Relaxed crystal structures

ZnAl2GeAs4 (I-42m), relaxed in r2SCAN:
{"group": "I-42m", "cell": {"a": 5.684, "c": 11.252}, "sites": [["Zn", "2a", 0, 0, 0], ["Ge", "2b", 0, 0, 0.5], ["Al", "4d", 0, 0.5, 0.25], ["As", "8i", 0.2518, 0.2518, 0.1248]]}

Li2Ca2ZnGeAs4 (C2/m), relaxed in r2SCAN:
{"group": "C2/m", "cell": {"a": 14.649, "b": 8.298, "c": 6.94, "beta": 89.51}, "sites": [["Ca", "2a", 0, 0, 0], ["Ca", "2b", 0, 0.5, 0], ["Ca", "4e", 0.25, 0.25, 0], ["Ge", "4i", 0.3341, 0, 0.6247], ["Zn", "4i", 0.8359, 0, 0.6337], ["Li", "8j", 0.0852, 0.2487, 0.6234], ["As", "4i", 0.33, 0, 0.2707], ["As", "4i", 0.8256, 0, 0.2637], ["As", "8j", 0.0839, 0.2549, 0.2512]]}

Be4GeAs4 (P-43m), relaxed in r2SCAN:
{"group": "P-43m", "cell": {"a": 5.369}, "sites": [["Ge", "1a", 0, 0, 0], ["Be", "1b", 0.5, 0.5, 0.5], ["Be", "3c", 0, 0.5, 0.5], ["As", "4e", 0.2593, 0.2593, 0.2593]]}

CdAl2GeAs4 (P-42m), relaxed in r2SCAN:
{"group": "P-42m", "cell": {"a": 5.809, "c": 5.694}, "sites": [["Ge", "1a", 0, 0, 0], ["Cd", "1d", 0.5, 0.5, 0], ["Al", "2f", 0.5, 0, 0.5], ["As", "4n", 0.2423, 0.2423, 0.2583]]}

CdAl2GeAs4 (I-42m), relaxed in r2SCAN:
{"group": "I-42m", "cell": {"a": 5.822, "c": 11.306}, "sites": [["Cd", "2a", 0, 0, 0], ["Ge", "2b", 0, 0, 0.5], ["Al", "4d", 0, 0.5, 0.25], ["As", "8i", 0.2645, 0.2645, 0.13]]}

BeAl2GeAs4 (I-42m), relaxed in r2SCAN:
{"group": "I-42m", "cell": {"a": 5.542, "c": 11.149}, "sites": [["Be", "2a", 0, 0, 0], ["Ge", "2b", 0, 0, 0.5], ["Al", "4d", 0, 0.5, 0.25], ["As", "8i", 0.2375, 0.2375, 0.1195]]}

MgAl2GeAs4 (I-42m), relaxed in r2SCAN:
{"group": "I-42m", "cell": {"a": 5.801, "c": 11.273}, "sites": [["Mg", "2a", 0, 0, 0], ["Ge", "2b", 0, 0, 0.5], ["Al", "4d", 0, 0.5, 0.25], ["As", "8i", 0.2615, 0.2615, 0.1286]]}

ZnAl2GeAs4 (Cmc21), relaxed in r2SCAN:
{"group": "Cmc2_1", "cell": {"a": 8.004, "b": 13.796, "c": 6.584}, "sites": [["Ge", "4a", 0, 0.3351, 0], ["Zn", "4a", 0, 0.8317, 0.0015], ["Al", "8b", 0.2546, 0.0838, -0.0015], ["As", "4a", 0, 0.3323, 0.3711], ["As", "4a", 0, 0.833, 0.3749], ["As", "8b", 0.2487, 0.0842, 0.3735]]}
